Relaxed structures: P42/mnm RuO2(110) on P21/c La2SiO5(010)

6 cells of RuO2(110) on 2 of La2SiO5(010), with [1-12] along [100]; the film is strained by +4.7% and −0.1% in the plane and −0.9% along its normal. The learned potential PET-MAD placed the film on the substrate, for up to three pairs of terminations. DFT then relaxed up to 6 Å on each side of the interface, with the rest of the substrate held and the rest of the film rigid, and the same atoms of each slab alone.

The strained slab of P42/mnm RuO2(110) alone (96 O and 48 Ru atoms), relaxed in r2SCAN+rVV10:
144
Lattice="-2.962 8.7938 0 -14.0234 0 0 0 0 25.6" pbc="T T F"
O -3.508 1.244 6.979
O -6.339 2.71 6.979
O -9.17 4.175 6.979
O -12.001 5.641 6.979
O -14.832 7.107 6.979
O -3.639 8.572 6.979
Ru -2.092 0.512 8.021
Ru -4.923 1.978 8.021
Ru -7.754 3.443 8.021
Ru -10.585 4.909 8.021
Ru -13.416 6.375 8.021
Ru -16.247 7.84 8.021
O -5.744 0.143 8.074
O -12.464 0.88 8.072
O -8.575 1.609 8.074
O -1.272 2.346 8.073
O -11.406 3.074 8.073
O -4.103 3.812 8.072
O -14.237 4.54 8.074
O -6.934 5.277 8.073
O -3.044 6.006 8.074
O -9.765 6.743 8.072
O -5.875 7.471 8.074
O -12.595 8.208 8.072
Ru -10.52 1.245 8.21
Ru -13.35 2.71 8.21
Ru -2.158 4.176 8.21
Ru -4.989 5.642 8.21
Ru -7.82 7.107 8.21
Ru -10.651 8.573 8.21
O -3.509 1.243 9.31
O -6.34 2.709 9.31
O -9.171 4.175 9.31
O -12.001 5.64 9.31
O -14.833 7.106 9.31
O -3.64 8.572 9.31
O -10.52 1.242 10.059
O -13.351 2.708 10.059
O -2.159 4.173 10.059
O -4.99 5.639 10.059
O -7.821 7.105 10.059
O -10.651 8.571 10.059
O -12.744 0.161 11.23
Ru -9.105 0.508 11.247
O -5.467 0.856 11.23
Ru -3.509 1.241 11.223
O -1.551 1.626 11.23
Ru -11.936 1.974 11.247
O -8.298 2.322 11.229
Ru -6.34 2.707 11.223
O -4.382 3.092 11.23
Ru -14.767 3.44 11.247
O -11.129 3.788 11.23
Ru -9.171 4.173 11.223
O -7.213 4.558 11.23
Ru -3.575 4.905 11.247
O -13.96 5.253 11.229
Ru -12.002 5.638 11.223
O -10.044 6.023 11.23
Ru -6.405 6.371 11.247
O -2.767 6.719 11.23
Ru -14.833 7.104 11.223
O -12.875 7.489 11.23
Ru -9.236 7.837 11.247
O -5.598 8.185 11.229
Ru -3.64 8.57 11.223
O -10.521 1.241 12.441
O -13.351 2.706 12.441
O -2.159 4.172 12.441
O -4.99 5.638 12.441
O -7.821 7.103 12.441
O -10.652 8.569 12.441
O -3.509 1.241 13.159
O -6.34 2.707 13.159
O -9.171 4.172 13.159
O -12.002 5.638 13.159
O -14.832 7.104 13.159
O -3.64 8.569 13.159
O -5.731 0.157 14.367
Ru -2.092 0.509 14.358
O -12.477 0.86 14.365
Ru -10.519 1.242 14.381
O -8.562 1.623 14.367
Ru -4.923 1.975 14.358
O -1.285 2.326 14.365
Ru -13.35 2.708 14.381
O -11.393 3.088 14.367
Ru -7.754 3.441 14.358
O -4.115 3.791 14.365
Ru -2.157 4.173 14.381
O -14.223 4.554 14.367
Ru -10.585 4.906 14.358
O -6.946 5.257 14.365
Ru -4.988 5.639 14.381
O -3.031 6.02 14.367
Ru -13.416 6.372 14.358
O -9.777 6.723 14.365
Ru -7.819 7.105 14.381
O -5.862 7.485 14.367
Ru -16.247 7.838 14.358
O -12.608 8.188 14.365
Ru -10.65 8.57 14.381
O -3.51 1.242 15.553
O -6.341 2.708 15.553
O -9.171 4.174 15.553
O -12.002 5.639 15.553
O -14.833 7.105 15.553
O -3.641 8.571 15.553
O -10.519 1.244 16.31
O -13.35 2.71 16.31
O -2.157 4.175 16.31
O -4.988 5.641 16.31
O -7.819 7.106 16.31
O -10.65 8.572 16.31
Ru -3.506 1.246 17.413
Ru -6.337 2.712 17.413
Ru -9.168 4.177 17.413
Ru -11.999 5.643 17.413
Ru -14.83 7.109 17.413
Ru -3.637 8.574 17.413
O -12.751 0.139 17.562
Ru -9.106 0.516 17.588
O -5.455 0.888 17.561
O -1.558 1.605 17.562
Ru -11.937 1.982 17.588
O -8.286 2.354 17.561
O -4.389 3.071 17.562
Ru -14.768 3.448 17.588
O -11.117 3.82 17.561
O -7.22 4.536 17.562
Ru -3.575 4.913 17.588
O -13.948 5.285 17.561
O -10.051 6.002 17.562
Ru -6.406 6.379 17.588
O -2.755 6.751 17.561
O -12.882 7.468 17.562
Ru -9.237 7.845 17.588
O -5.586 8.217 17.561
O -10.522 1.251 18.64
O -13.353 2.717 18.64
O -2.16 4.182 18.64
O -4.991 5.648 18.64
O -7.822 7.114 18.64
O -10.653 8.579 18.64
